Relaxed point defects in Y5Si3 (P63/mcm)

Each is one defect in a periodic cell, named by the atoms that it adds and removes. Nearby atoms may have rearranged, and its site needn't be the most stable one. Unless it was free, the lattice is the bulk crystal's, which may come from another functional.

Pb in place of one Si atom (PbSi17Y30), relaxed in r2SCAN:
48
Lattice="8.4546 0 -6.3993 -4.2273 7.3219 -6.3993 4.2273 7.3219 6.3993" pbc="T T T"
Si 6.785 2.873 -7.953
Y 5.26 5.535 -7.986
Si -0.893 7.322 -7.967
Y 2.182 7.322 -8.02
Y 5.26 9.109 -7.986
Si 6.785 11.771 -7.953
Y 7.415 1.794 -4.807
Si 1.666 2.87 -4.784
Si 5.916 4.428 -4.801
Y 3.261 5.475 -4.797
Y -2.254 7.322 -4.796
Pb 0.881 7.322 -4.801
Y 6.299 7.322 -4.796
Si 9.355 7.322 -4.786
Y 3.261 9.169 -4.797
Si 5.916 10.216 -4.801
Si 1.666 11.774 -4.784
Y 7.415 12.849 -4.807
Y 4.235 2.402 -3.199
Y -0.055 4.782 -3.177
Y 8.477 4.872 -3.198
Y 8.477 9.772 -3.198
Y -0.055 9.861 -3.177
Y 4.235 12.241 -3.199
Y 1.036 1.775 -1.588
Si 6.793 2.888 -1.597
Si 2.558 4.442 -1.65
Y 5.263 5.543 -1.625
Si -0.898 7.322 -1.616
Y 2.173 7.322 -1.591
Si 7.562 7.322 -1.618
Y 10.625 7.322 -1.587
Y 5.263 9.1 -1.625
Si 2.558 10.202 -1.65
Si 6.793 11.755 -1.597
Y 1.036 12.869 -1.588
Y 4.202 2.548 -0.024
Y 0.018 4.904 0.001
Y 8.439 4.898 -0.002
Y 0.018 9.74 0.001
Y 8.439 9.746 -0.002
Y 4.202 12.096 -0.024
Si 1.654 2.894 1.587
Y 3.199 5.556 1.605
Y 6.282 7.322 1.594
Si 9.352 7.322 1.589
Y 3.199 9.087 1.605
Si 1.654 11.749 1.587
